Relaxed crystal structures

FeGe (P213), relaxed in PBEsol:
{"group": "P2_13", "cell": {"a": 4.596}, "sites": [["Fe", "4a", 0.1362, 0.1362, 0.1362], ["Ge", "4a", 0.842, 0.842, 0.842]]}
